Relaxed structures: amorphous SiO2/HfO2 with an oxide layer of 75% Dy and 25% Te

Each slab has the added oxide between SiO2 below and HfO2 above. Learned potentials melted, quenched and relaxed it. DFT then relaxed only its middle, for up to 12 steps.

A slab (Dy6Hf24O109Si24Te2), relaxed in r2SCAN:
165
Lattice="10.5 0 0 0 10.5 0 0 0 29" pbc="T T F"
O 9.397 2.346 5.076
O 0.727 4.237 5.109
O 8.346 4.826 5.083
O 1.41 1.772 5.545
Si 9.644 3.925 5.477
O 10.32 10.194 5.566
O 6.551 6.678 5.689
O 3.377 3.662 5.753
Si 10.37 1.303 5.862
Si 1.814 3.294 5.956
O 2.364 9.515 6.07
Si 7.235 5.285 6.199
O 6.019 4.172 6.344
O 4.699 8.564 6.294
Si 0.819 9.331 6.521
O 4.219 6.012 6.614
Si 4.443 4.417 6.737
Si 5.361 7.169 6.681
O 0.429 7.787 6.85
O 9.6 4.135 7.064
Si 3.451 9.07 7.199
O 9.992 1.498 7.443
O 1.483 3.366 7.554
O 7.773 5.666 7.709
O 2.749 7.837 8.036
O 0.869 9.965 8.021
Si 0.24 4.218 8.183
Si 1.226 7.245 8.198
O 5.928 7.349 8.209
O 4.053 10.207 8.201
O 4.112 3.984 8.261
O 0.948 5.666 8.294
Si 10.428 0.563 8.696
O 5.445 1.991 8.766
Si 6.796 6.175 8.909
O 9.136 10.194 9.096
Si 5.027 0.493 9.238
Si 5.206 3.485 9.385
O 6.223 4.75 9.375
O 6.475 10.274 9.425
O 9.836 3.756 9.532
O 0.637 7.797 9.579
O 0.763 1.374 9.803
Si 7.923 0.032 10.082
O 7.05 6.969 10.313
O 8.234 1.592 10.474
O 4.262 0.567 10.646
O 1.941 3.672 10.715
Si 9.059 2.989 10.784
O 3.746 5.732 10.927
O 5.294 3.17 11.004
Si 1.244 2.246 11.103
Si 0.36 7.466 11.116
O 8.048 9.4 11.246
O 9.336 6.941 11.284
Si 7.967 7.782 11.419
O 7.897 3.846 11.549
Si 2.476 5 11.584
O 1.33 6.261 11.729
O 10.292 2.612 11.813
O 2.144 1.261 12.022
O 0.514 8.747 12.031
Si 3.535 0.342 12.076
Si 6.404 3.473 12.186
Dy 5.204 6.634 12.229
O 3.362 9.279 12.346
O 7.206 7.505 12.791
O 2.744 4.464 13.058
O 5.835 4.718 13.062
O 6.622 2.194 13.186
O 4.393 0.943 13.311
Dy 1.968 8.112 13.455
O 3.954 6.938 13.958
Te 10.032 0.481 14.08
Si 5.625 1.41 14.257
Te 8.837 6.127 14.32
O 10.312 7.319 14.597
O 1.012 9.941 14.643
Dy 3.968 4.355 14.782
O 10.36 2.019 15.08
O 6.341 0.287 15.176
O 5.012 2.45 15.363
O 7.537 6.886 15.381
O 9.035 10.1 15.432
Si 3.995 7.439 15.555
O 2.422 7.923 15.706
O 2.1 4.198 15.838
O 9.361 4.966 15.77
O 5.174 8.488 15.841
Hf 7.154 8.907 16.102
O 4.486 6.013 16.229
Hf 0.38 3.65 16.275
Hf 0.299 8.594 16.261
O 9.015 8.229 16.975
Dy 5.372 1.178 17.352
O 0.452 10.098 17.657
O 7.059 10.11 17.703
O 0.327 2.276 17.845
O 7.3 2.267 17.821
O 3.379 2.261 17.883
O 0.365 4.88 17.931
O 0.641 7.441 17.921
O 6.851 7.626 17.872
Dy 8.95 0.809 17.987
Dy 8.754 6.153 18.014
O 3.66 10.238 17.97
Hf 5.312 6.326 18.163
O 3.551 7.483 18.18
Hf 2.006 0.768 18.363
O 6.759 4.971 18.392
Hf 2.054 6.04 18.592
O 3.897 4.969 18.651
Hf 7.299 3.338 19.486
Hf 7.139 8.843 19.545
Hf 3.536 3.283 19.585
Hf 0.112 3.494 19.583
O 8.955 4.574 19.61
Hf 0.138 8.67 19.565
Hf 3.778 8.908 19.585
O 8.964 9.856 19.593
O 1.888 9.83 19.81
O 5.497 9.899 19.837
O 8.977 2.06 19.943
O 5.407 2.478 19.885
O 1.837 4.538 19.945
O 8.956 7.349 19.917
O 1.881 1.989 20.018
O 5.428 7.293 20.012
O 1.806 7.264 20.115
O 0.156 3.224 21.672
O 3.662 3.22 21.67
O 7.163 3.222 21.671
O 0.155 8.476 21.684
O 3.662 8.472 21.682
O 7.163 8.474 21.683
O 0.163 0.696 21.87
O 3.664 0.693 21.867
O 7.165 0.694 21.87
O 0.165 5.949 21.878
O 3.665 5.947 21.873
O 7.166 5.947 21.875
Hf 1.914 1.81 22.153
Hf 5.416 1.808 22.153
Hf 8.913 1.812 22.156
Hf 1.914 7.062 22.167
Hf 5.416 7.06 22.167
Hf 8.914 7.065 22.17
Hf 0.164 4.473 23.259
Hf 3.665 4.471 23.256
Hf 7.165 4.471 23.258
Hf 0.163 9.729 23.266
Hf 3.664 9.727 23.262
Hf 7.164 9.726 23.265
O 1.913 3.179 23.624
O 5.414 3.178 23.625
O 8.912 3.179 23.63
O 1.911 8.432 23.637
O 5.413 8.431 23.639
O 8.911 8.433 23.645
O 1.915 0.374 23.684
O 5.413 0.374 23.685
O 8.914 0.376 23.687
O 1.918 5.619 23.69
O 5.415 5.618 23.689
O 8.916 5.62 23.691

A slab (Dy6Hf24O109Si24Te2), relaxed in r2SCAN:
165
Lattice="10.5 0 0 0 10.5 0 0 0 30" pbc="T T F"
O 9.19 0.723 5.505
O 6.332 1.3 5.484
O 3.861 0.31 5.648
O 1.359 10.039 5.731
O 3.289 8.157 5.911
O 3.444 5.372 6.064
Si 7.74 1.018 6.259
Si 4.929 1.329 6.338
Si 2.856 9.693 6.294
Si 10.483 0.13 6.376
O 4.402 2.863 6.418
Si 3.821 6.833 6.69
O 5.456 6.79 6.708
Si 3.469 4.04 7.013
O 7.414 4.981 6.977
O 7.447 10.14 7.04
O 1.947 3.514 7.063
O 8.003 7.577 7.074
O 0.426 1.409 7.246
O 7.867 2.301 7.245
O 9.841 3.925 7.212
O 9.927 9.384 7.25
Si 6.879 6.454 7.402
Si 0.567 2.962 7.638
Si 8.284 3.799 7.673
Si 8.409 9.022 7.679
O 5.157 0.792 7.872
O 3.045 9.826 7.924
O 3.082 6.84 8.169
O 3.98 4.497 8.519
O 5.314 8.679 8.692
Si 4.472 10.071 8.697
O 6.716 6.516 9.021
O 0.556 2.949 9.256
O 8.104 3.951 9.265
O 8.279 9.181 9.271
Si 3.302 5.795 9.363
Si 5.671 7.505 9.823
O 10.465 0.369 9.9
O 4.391 0.016 10.199
O 8.113 1.329 10.241
O 1.88 5.687 10.161
Si 8.921 10.414 10.195
O 4.417 6.534 10.285
Si 0.787 1.725 10.356
Si 7.722 2.943 10.499
O 2.343 1.411 10.702
O 9.66 6.503 10.801
O 6.207 2.954 10.957
Si 0.639 6.053 11.202
O 6.285 8.076 11.188
Si 3.271 0.212 11.318
O 2.287 9.422 11.413
O 8.896 9.605 11.627
O 0.19 2.137 11.805
O 8.58 3.573 11.762
Dy 8.039 7.22 12.112
O 0.522 4.729 12.152
O 1.128 7.23 12.238
Si 10.055 3.477 12.427
O 4.253 0.249 12.611
Si 1.608 8.681 12.675
Dy 5.682 2.093 12.801
Si 9.303 9.922 13.193
O 0.429 9.675 13.334
O 3.922 3.022 13.423
O 8.662 0.789 13.663
O 6.103 6.93 13.722
O 8.624 8.582 13.844
Dy 4.888 8.732 13.781
O 2.632 8.576 13.893
O 9.922 3.443 14.062
O 8.621 5.965 14.07
O 6.722 3.234 14.369
O 2.134 1.348 14.584
Si 3.467 2.193 14.7
O 4.775 1.129 15.036
Dy 6.592 5.334 15.032
Dy 8.386 2.261 15.226
Te 9.938 5.275 15.217
O 6.499 9.584 15.288
Dy 1.688 10.082 15.558
Hf 8.101 8.483 15.841
O 3.917 9.117 15.831
O 3.533 3.203 16.009
O 9.762 9.717 16.039
O 8.635 4.352 16.167
O 9.542 6.886 16.541
O 6.736 7.054 16.64
Te 4.981 10.466 16.578
O 0.761 1.136 17.023
O 5.33 4.843 17.053
Si 4.62 3.379 17.175
O 3.239 0.631 17.267
O 8.243 1.427 17.28
O 5.754 2.257 17.387
Hf 9.715 0.186 17.864
O 8.331 8.906 18.005
Hf 5.854 6.376 18.298
Hf 2.001 1.739 18.494
O 3.733 3.262 18.549
O 0.961 3.458 18.526
O 1.323 6.655 18.466
Hf 9.859 7.245 18.496
O 0.436 9.022 18.562
O 4.029 7.095 18.698
Hf 7.1 1.865 18.893
O 7.597 3.775 18.914
O 5.965 0.089 19.332
O 7.65 6.838 19.309
Si 2.601 6.814 19.427
O 0.478 0.871 19.538
O 8.441 0.429 19.658
O 9.813 5.665 19.808
Hf 7.655 9.104 19.924
O 2.839 10.487 19.962
O 5.752 5.209 20.056
Hf 0.727 4.221 20.228
O 2.644 5.37 20.238
Hf 4.215 3.958 20.353
Hf 7.995 4.923 20.373
Hf 0.914 9.646 20.363
O 2.292 7.973 20.597
O 9.517 8.434 20.622
O 5.684 2.482 20.652
O 2.424 2.81 20.726
Hf 4.612 10.255 20.667
O 9.443 3.394 20.822
O 5.84 8.542 20.752
O 0.697 1.128 22.304
O 4.193 1.129 22.306
O 7.696 1.129 22.305
O 0.697 6.379 22.308
O 4.194 6.378 22.309
O 7.693 6.38 22.309
O 0.694 3.65 22.497
O 4.195 3.651 22.502
O 7.695 3.651 22.5
O 0.695 8.9 22.5
O 4.198 8.903 22.498
O 7.694 8.9 22.503
Hf 2.444 2.533 22.79
Hf 5.944 2.534 22.79
Hf 9.445 2.533 22.789
Hf 2.446 7.783 22.793
Hf 5.943 7.782 22.795
Hf 9.445 7.783 22.794
Hf 0.695 5.116 23.887
Hf 4.194 5.117 23.89
Hf 7.695 5.117 23.888
Hf 0.696 10.367 23.886
Hf 4.196 10.367 23.887
Hf 7.695 10.366 23.888
O 2.443 1.157 24.262
O 5.946 1.151 24.257
O 9.445 1.153 24.258
O 2.442 3.965 24.316
O 5.946 3.962 24.319
O 9.445 3.963 24.317
O 2.445 6.407 24.265
O 5.942 6.402 24.265
O 9.445 6.404 24.262
O 2.446 9.217 24.315
O 5.944 9.211 24.324
O 9.446 9.213 24.32

A slab (Dy6Hf24O109Si24Te2), relaxed in r2SCAN:
165
Lattice="10.5 0 0 0 10.5 0 0 0 29" pbc="T T F"
O 3.067 4.83 5.108
O 5.625 4.54 5.228
O 4.667 7.1 5.176
O 2.52 8.545 5.303
O 5.421 1.825 5.489
O 1.335 2.779 5.518
Si 4.436 5.567 5.622
O 0.04 7.7 5.638
O 4.965 9.688 5.621
O 0.708 10.421 5.56
O 9.241 5.176 5.748
Si 4.02 8.399 5.912
O 3.071 0.876 6.009
O 7.597 3.036 5.987
Si 1.106 8.886 6.02
Si 1.522 1.25 6.123
Si 5.995 3.208 6.093
Si 2.011 4.146 6.15
Si 4.64 0.647 6.254
Si 10.241 6.297 6.416
O 1.077 5.396 6.604
Si 8.636 4.002 6.718
O 4.352 5.691 7.243
O 9.753 3.099 7.459
O 2.792 3.655 7.503
O 3.855 8.33 7.542
O 5.402 3.393 7.617
O 1.316 8.785 7.647
O 1.115 1.322 7.668
O 5.012 0.699 7.838
O 9.558 6.74 7.835
O 7.817 4.798 7.874
Si 4.153 4.334 8.102
Si 10.461 2.067 8.476
Si 2.661 8.774 8.564
O 9.2 1.09 8.829
Si 8.626 5.834 8.804
O 7.546 7.029 9.211
O 3.148 10.18 9.152
Si 4.763 10.4 9.225
O 5.674 9.054 9.415
O 4.245 4.362 9.698
Te 7.599 0.92 9.855
O 6.734 2.875 9.922
O 2.477 7.864 9.894
O 0.624 2.275 9.981
Si 7.031 8.316 10.041
O 9.441 5.287 10.067
O 8.115 9.494 10.176
O 4.92 0.82 10.57
Si 5.663 3.843 10.553
O 6.426 5.246 10.789
O 0.315 10.274 11.23
Si 0.891 1.333 11.338
O 9.958 7.623 11.282
O 2.515 1.248 11.538
Si 9.858 5.988 11.497
O 6.71 7.73 11.542
Si 2.929 8.036 11.474
O 8.186 1.296 11.553
O 4.811 3.408 11.849
O 3.835 9.364 11.769
Si 3.932 0.508 11.854
Dy 2.801 4.712 11.902
O 3.567 6.66 11.931
O 0.699 5.327 12.023
Si 6.853 6.188 12.012
Si 0.161 8.869 12.039
O 8.472 5.828 12.437
O 1.645 8.361 12.438
O 0.303 2.038 12.644
O 4.512 0.936 13.301
O 6.077 5.787 13.338
Dy 8.887 1.694 13.508
O 9.94 9.115 13.504
Dy 5.246 3.021 13.912
O 3.405 4.393 13.952
O 7.463 3.203 14.083
O 7.858 10.243 14.402
Si 8.768 8.903 14.613
Dy 7.585 5.318 14.755
Te 3.748 9.182 14.797
O 8.067 7.51 14.889
Hf 3.388 5.393 15.613
O 1.38 5.713 15.597
O 3.769 7.461 15.642
O 2.197 9.995 15.566
O 5.521 4.815 15.709
O 9.729 1.569 15.829
O 5.666 2.044 16.048
O 9.494 9.187 16.144
O 5.098 9.558 16.069
Dy 6.898 0.338 16.231
O 9.353 4.577 16.152
Hf 0.49 0.096 16.43
Si 0.251 5.296 16.611
O 3.243 3.614 16.664
Hf 5.364 3.532 17.235
Dy 5.415 7.73 17.548
Hf 9.222 2.942 17.551
O 0.747 4.096 17.642
O 4.164 5.874 17.733
O 10.448 6.484 17.725
O 3.512 1.074 17.887
O 7.941 1.4 17.913
O 0.531 1.541 18.026
O 7.214 3.983 17.968
O 7.559 6.771 17.982
O 7.233 9.349 17.963
Hf 9.097 8.113 18.076
O 0.557 9.425 18.079
Hf 2.418 2.705 18.254
O 4.358 3.436 19.03
O 4.394 8.844 18.99
O 9.323 4.05 19.319
Hf 7.615 5.372 19.444
Hf 4.016 0.124 19.519
Hf 7.607 0.188 19.507
Hf 0.325 0.165 19.634
Hf 0.486 5.3 19.561
Hf 3.804 5.302 19.62
O 9.148 9.289 19.688
O 2.052 3.987 19.785
O 5.779 0.954 19.992
O 5.727 6.109 20.003
O 2.143 6.495 20.043
O 9.248 6.548 20.033
O 2.164 1.014 20.081
O 9.242 1.298 20.111
O 0.459 5.245 21.715
O 3.956 5.243 21.716
O 7.456 5.244 21.715
O 0.458 10.495 21.713
O 3.956 10.493 21.714
O 7.458 10.494 21.712
O 0.459 2.522 21.908
O 3.958 2.521 21.909
O 7.457 2.521 21.907
O 0.459 7.771 21.909
O 3.958 7.77 21.912
O 7.459 7.77 21.907
Hf 2.208 1.408 22.198
Hf 5.707 1.408 22.197
Hf 9.208 1.409 22.197
Hf 2.207 6.657 22.2
Hf 5.708 6.657 22.2
Hf 9.209 6.658 22.199
Hf 0.459 3.993 23.298
Hf 3.958 3.993 23.299
Hf 7.458 3.993 23.298
Hf 0.458 9.245 23.298
Hf 3.959 9.243 23.299
Hf 7.459 9.243 23.296
O 2.206 0.038 23.672
O 5.709 0.039 23.671
O 9.206 0.037 23.669
O 2.209 2.846 23.723
O 5.708 2.848 23.722
O 9.207 2.846 23.721
O 2.205 5.288 23.675
O 5.708 5.289 23.674
O 9.208 5.287 23.671
O 2.208 8.097 23.724
O 5.71 8.098 23.722
O 9.208 8.097 23.723

A slab (Dy6Hf24O109Si24Te2), relaxed in r2SCAN:
165
Lattice="10.5 0 0 0 10.5 0 0 0 29" pbc="T T F"
O 4.816 9.271 5.065
O 5.303 1.534 5.191
O 2.946 6.941 5.288
O 7.318 10.379 5.276
O 1.127 8.597 5.379
O 5.71 4.229 5.492
Si 5.718 0.02 5.639
O 1.994 0.681 5.708
O 5.503 6.865 5.773
Si 4.252 7.87 5.781
O 0.053 6.23 5.855
O 3.381 3.003 6.039
O 7.854 5.862 5.991
Si 1.434 7.113 5.974
O 9.991 10.393 5.982
O 0.699 2.908 6.149
Si 5.011 2.874 6.073
Si 1.025 9.971 6.207
Si 8.499 0.38 6.288
O 8.59 2.023 6.266
Si 6.28 5.552 6.279
Si 2.096 2.129 6.464
Si 9.253 5.872 6.823
Si 9.8 2.844 6.996
O 3.852 8.416 7.248
O 5.594 0.103 7.262
O 9.397 4.352 7.362
O 5.571 2.79 7.618
O 1.685 7.072 7.593
O 1.512 9.627 7.738
O 8.112 10.235 7.731
O 6.005 5.307 7.88
O 2.183 1.842 8.069
O 9.069 6.907 8.087
Si 2.499 8.381 8.129
O 10.091 1.973 8.332
Si 6.66 10.375 8.444
Si 5.738 3.947 8.757
Si 1.038 2.562 8.922
O 1.254 4.128 8.856
O 6.796 1.154 9.441
O 7.138 3.667 9.534
O 6.219 9.199 9.492
Si 8.906 6.721 9.705
O 4.542 4.114 9.819
O 2.659 8.485 9.758
O 7.378 6.428 10.227
O 9.29 8.212 10.2
Si 7.405 2.308 10.352
O 1.038 2.248 10.527
O 9.757 5.648 10.541
O 3.575 6.381 10.695
O 8.922 2.238 10.889
Dy 1.231 4.775 10.85
O 10.336 10.438 10.898
Si 6.377 9.371 11.124
Si 4.276 4.997 11.162
Si 2.614 7.637 11.156
Si 10.306 1.479 11.272
Si 9.262 9.317 11.365
O 7.818 10.058 11.388
O 1.229 6.9 11.491
O 6.514 2.537 11.721
O 5.282 10.4 11.726
Si 6.838 6.438 11.755
O 5.632 5.365 11.943
O 6.272 7.956 11.93
O 3.217 4.237 12.092
O 2.912 8.383 12.585
Te 5.305 1.532 12.837
O 0.128 1.68 12.816
O 9.518 8.674 12.782
O 0.276 4.404 12.919
O 7.881 5.893 12.902
Dy 10.015 6.655 12.856
Si 0.419 3.002 13.719
Dy 7.556 3.798 13.939
O 6.733 1.203 13.967
O 5.407 3.347 14.02
Si 2.528 7.918 14.154
O 1.897 2.808 14.337
Dy 3.492 4.356 14.39
O 3.209 6.497 14.447
O 0.823 7.608 14.518
O 9.651 2.918 14.751
O 2.642 9.164 15.163
O 0.378 0.05 15.521
Dy 2.494 1.049 15.804
O 7.451 3.781 16.033
O 4.485 0.293 16.099
Dy 5.988 1.843 16.08
Te 0.477 8.747 16.203
O 7.886 0.643 16.27
Hf 9.626 1.516 16.314
O 3.937 3.276 16.322
O 9.129 8.501 16.463
O 1.12 2.437 16.943
O 2.538 0.078 17.824
O 5.939 5.521 17.825
O 6.081 8.418 17.753
O 9.32 2.834 17.862
O 2.392 5.133 17.935
O 9.543 5.351 17.899
Hf 7.832 9.621 17.864
Hf 4.426 9.697 17.888
O 9.651 0.211 17.988
O 6.095 0.412 17.999
O 6.007 3.003 18.04
Hf 4.29 4.172 18.1
Hf 7.704 4.178 18.114
Hf 0.639 3.998 18.153
O 3.919 7.862 18.886
O 0.771 7.659 19.004
Hf 6.011 6.905 19.209
O 8.042 7.947 19.152
O 3.91 2.617 19.317
Hf 2.421 6.61 19.434
Hf 9.58 6.693 19.441
Hf 2.335 1.204 19.471
Hf 9.507 1.458 19.539
Hf 6.011 1.632 19.551
O 0.808 2.64 19.588
O 7.762 2.726 19.724
O 4.264 0.088 19.841
O 7.662 5.479 19.815
O 7.756 0.142 19.85
O 4.27 5.452 19.869
O 0.703 0.155 20.034
O 0.711 5.276 19.955
O 2.481 1.285 21.558
O 5.977 1.282 21.56
O 9.482 1.281 21.564
O 2.483 6.535 21.566
O 5.979 6.531 21.569
O 9.478 6.531 21.569
O 2.476 4.008 21.761
O 5.977 4.007 21.76
O 9.482 4.004 21.76
O 2.477 9.259 21.764
O 5.98 9.254 21.759
O 9.478 9.255 21.756
Hf 0.727 10.371 22.045
Hf 4.23 10.369 22.047
Hf 7.728 10.37 22.046
Hf 0.729 5.12 22.053
Hf 4.228 5.121 22.054
Hf 7.731 5.121 22.051
Hf 2.478 2.532 23.146
Hf 5.977 2.534 23.144
Hf 9.479 2.535 23.147
Hf 9.479 7.787 23.148
Hf 2.478 7.785 23.15
Hf 5.98 7.783 23.151
O 0.736 1.239 23.519
O 4.23 1.239 23.518
O 7.722 1.242 23.516
O 0.735 6.492 23.522
O 4.229 6.488 23.528
O 7.731 6.491 23.524
O 0.727 3.679 23.579
O 4.224 3.679 23.574
O 7.73 3.681 23.571
O 0.724 8.932 23.573
O 4.23 8.929 23.572
O 7.729 8.932 23.572

A slab (Dy6Hf24O109Si24Te2), relaxed in r2SCAN:
165
Lattice="10.5 0 0 0 10.5 0 0 0 29" pbc="T T F"
O 3.835 1.949 5.043
O 5.42 7.312 5.042
O 4.566 9.791 5.126
O 7.179 9.641 5.204
O 4.214 4.76 5.29
O 2.009 0.063 5.477
O 0.617 8.298 5.534
O 9.753 10.49 5.535
O 2.869 7.014 5.581
Si 5.799 8.831 5.608
Si 3.579 0.453 5.686
O 0.619 5.64 5.67
Si 4.319 6.324 5.786
O 7.817 1.751 5.893
Si 3.627 3.347 5.889
Si 8.202 0.136 6.016
Si 0.658 9.84 6.032
O 2.006 3.444 6.067
Si 1.352 7.005 6.13
O 9.778 3.491 6.177
Si 0.667 4.243 6.5
Si 8.435 2.931 6.877
O 5.976 8.555 7.201
O 3.978 0.544 7.264
O 4.425 3.103 7.285
O 7.401 4.099 7.4
O 4.625 6.351 7.388
O 0.725 9.852 7.641
O 8.092 10.269 7.61
O 1.272 7.04 7.763
Si 4.677 1.736 8.123
O 0.771 4.534 8.098
O 8.822 2.155 8.244
Si 5.634 7.336 8.214
O 6.238 1.427 8.447
O 1.765 1.859 8.432
Si 7.788 0.97 8.659
O 6.863 6.361 8.664
Si 1.224 0.367 8.845
Si 1.579 5.693 8.807
Si 7.407 4.877 8.919
O 2.893 4.665 9.042
Si 2.603 3.015 9.396
O 4.006 2.156 9.534
O 4.764 7.841 9.47
O 8.889 5.04 9.573
O 2.287 9.94 9.69
O 0.027 0.621 9.901
O 6.437 4.354 10.14
O 7.962 0.727 10.241
O 0.809 5.913 10.196
O 1.883 2.979 10.781
Si 9.894 5.371 10.819
Si 9.357 0.315 10.959
Si 4.467 7.452 11.011
O 9.168 9.213 11.115
Si 2.37 9.488 11.23
O 3.263 6.472 11.469
O 5.797 6.674 11.52
Si 6.038 5.013 11.606
O 3.861 8.893 11.554
O 9.506 6.718 11.67
O 1.142 8.534 11.713
O 9.889 4.159 11.888
Si 10.058 8.188 11.957
O 4.599 4.371 12.098
O 2.317 0.357 12.163
O 9.735 0.966 12.387
Dy 0.914 2.677 12.529
O 7.105 4.794 12.744
Si 3.421 5.352 12.674
O 1.977 4.711 12.963
Te 3.908 0.904 13.134
O 9.695 8.521 13.541
Dy 8.724 4.187 13.915
O 2.771 2.139 13.97
O 8.013 2.09 14.231
O 3.795 5.956 14.161
O 3.906 9.974 14.256
Dy 9.183 0.181 14.51
O 9.815 5.963 14.56
O 0.369 3.386 14.711
Si 9.888 7.526 14.891
Dy 1.528 5.435 14.978
O 0.649 0.496 15.232
O 0.959 7.692 15.267
Hf 1.632 2.2 15.806
Te 6.769 2.205 15.786
Dy 2.323 9.38 15.753
O 8.77 8.092 15.874
O 7.517 4.025 15.977
O 7.805 0.608 16.183
O 2.712 4.039 16.213
Dy 4.913 6.064 16.151
O 3.029 0.876 16.472
O 3.623 7.681 16.548
O 6.612 6.414 17.585
O 6.773 2.325 17.73
O 1.388 2.418 17.862
O 9.226 5.811 17.859
Hf 8.319 7.772 17.901
O 1.706 9.283 17.936
O 6.918 9.293 17.934
O 9.444 9.588 17.916
O 9.252 2.381 17.992
O 1.637 6.004 18.038
Hf 8.14 4.074 18.175
O 4.265 5.462 18.182
Hf 8.092 0.614 18.339
Hf 2.768 4.102 18.27
Hf 3.038 0.923 18.467
Hf 2.918 7.668 18.483
O 4.131 9.826 18.67
O 3.925 2.607 18.781
Hf 0.161 5.914 19.479
Hf 5.794 6.022 19.478
O 9.648 7.689 19.505
Hf 0.266 9.443 19.468
Hf 0.129 2.398 19.564
Hf 5.783 9.285 19.568
O 9.597 4.155 19.715
O 4.457 7.567 19.729
O 9.604 0.662 19.824
O 6.937 4.397 19.75
O 1.65 0.69 19.939
O 1.628 4.136 19.95
O 7.032 7.592 19.935
O 6.882 0.456 19.951
O 1.592 7.681 20.025
O 0.465 2.387 21.644
O 5.711 2.403 21.643
O 0.469 5.89 21.645
O 5.714 5.893 21.643
O 0.462 9.396 21.638
O 5.712 9.391 21.636
O 2.989 2.397 21.842
O 8.239 2.397 21.837
O 2.992 5.894 21.838
O 8.244 5.891 21.832
O 2.989 9.396 21.831
O 8.236 9.392 21.842
Hf 1.874 0.645 22.125
Hf 7.127 0.645 22.124
Hf 1.876 4.145 22.13
Hf 7.123 4.146 22.128
Hf 1.877 7.646 22.122
Hf 7.125 7.64 22.124
Hf 4.46 2.397 23.229
Hf 9.71 2.392 23.226
Hf 4.462 5.896 23.228
Hf 9.709 5.891 23.225
Hf 4.46 9.395 23.219
Hf 9.712 9.392 23.224
O 0.503 0.64 23.598
O 3.313 0.643 23.65
O 5.752 0.647 23.591
O 0.503 4.141 23.6
O 5.754 4.148 23.602
O 0.504 7.647 23.592
O 3.313 7.649 23.649
O 5.754 7.645 23.595
O 8.563 0.646 23.651
O 3.312 4.148 23.659
O 8.562 4.145 23.654
O 8.563 7.638 23.651
